Relaxed structures: InAs0.1875P0.8125/InP on InAs0.1875P0.8125(001)

Each layer is strained to the substrate's lattice, and an alloy is one quasirandom cell.

A superlattice of the two layers (As5In48P43), relaxed in r2SCAN:
96
Lattice="8.3764 0 0 0 8.3764 0 0 0 35.2855" pbc="T T T"
In 8.334 0 0.72
In 4.186 4.2 0.735
In 4.229 8.366 0.702
In 0.002 4.189 0.753
P 2.103 4.2 2.215
P 6.274 4.198 2.198
As 2.102 8.366 2.218
P 6.273 8.366 2.219
In 2.138 2.136 3.703
In 6.241 2.105 3.651
In 2.097 6.242 3.744
In 6.279 6.27 3.691
P 4.207 2.111 5.186
As 8.361 2.109 5.18
P 4.205 6.266 5.185
P 8.36 6.264 5.18
In 4.23 8.375 6.625
In 4.197 4.19 6.674
In 8.37 4.228 6.71
In 8.333 8.334 6.661
P 2.103 4.195 8.151
P 6.275 4.194 8.153
As 2.102 8.372 8.151
P 6.273 8.37 8.155
In 6.282 2.102 9.609
In 6.276 6.274 9.618
In 2.093 2.136 9.656
In 2.099 6.242 9.666
P 4.204 2.111 11.098
P 8.36 2.11 11.098
P 4.204 6.266 11.097
P 8.36 6.266 11.099
In 8.334 0.001 12.537
In 4.228 8.371 12.527
In 4.2 4.195 12.579
In 8.364 4.188 12.589
P 2.1 4.198 14.036
As 2.099 8.366 14.038
P 6.275 8.366 14.04
P 6.276 4.197 14.057
In 2.14 2.136 15.524
In 6.238 2.091 15.49
In 6.28 6.284 15.531
In 2.095 6.24 15.564
P 4.198 2.1 17.017
As 8.368 2.099 17.008
P 4.196 6.276 17.011
P 8.367 6.276 17.011
In 4.199 4.192 18.486
In 8.367 4.227 18.522
In 0.001 8.337 18.508
In 4.188 8.373 18.473
P 2.104 4.196 19.952
P 6.273 4.196 19.972
P 2.104 8.368 19.952
P 6.273 8.368 19.953
In 2.095 2.094 21.406
In 6.281 2.09 21.411
In 2.104 6.282 21.422
In 6.273 6.286 21.428
P 0.002 2.093 22.869
P 4.187 2.093 22.872
P 0.002 6.283 22.873
P 4.187 6.284 22.892
In 0.001 0.001 24.333
In 4.187 0.004 24.34
In 0 4.187 24.332
In 4.188 4.184 24.338
P 2.093 0.001 25.796
P 6.284 0.001 25.795
P 2.093 4.187 25.795
P 6.284 4.187 25.795
In 2.094 2.093 27.255
In 6.283 2.094 27.256
In 2.094 6.283 27.253
In 6.283 6.282 27.255
P 0.001 2.093 28.714
P 4.187 2.093 28.715
P 0.001 6.284 28.714
P 4.187 6.284 28.715
In 0 0.001 30.176
In 4.188 0 30.178
In 0.004 4.187 30.169
In 4.184 4.188 30.172
P 2.093 0.002 31.639
P 6.284 0.002 31.638
P 2.093 4.186 31.638
P 6.284 4.186 31.619
In 2.093 2.094 33.103
In 6.283 2.104 33.09
In 2.089 6.283 33.096
In 6.288 6.272 33.082
P 4.195 6.274 34.536
P 4.195 2.103 34.557
P 8.37 2.103 34.561
P 8.37 6.274 34.558
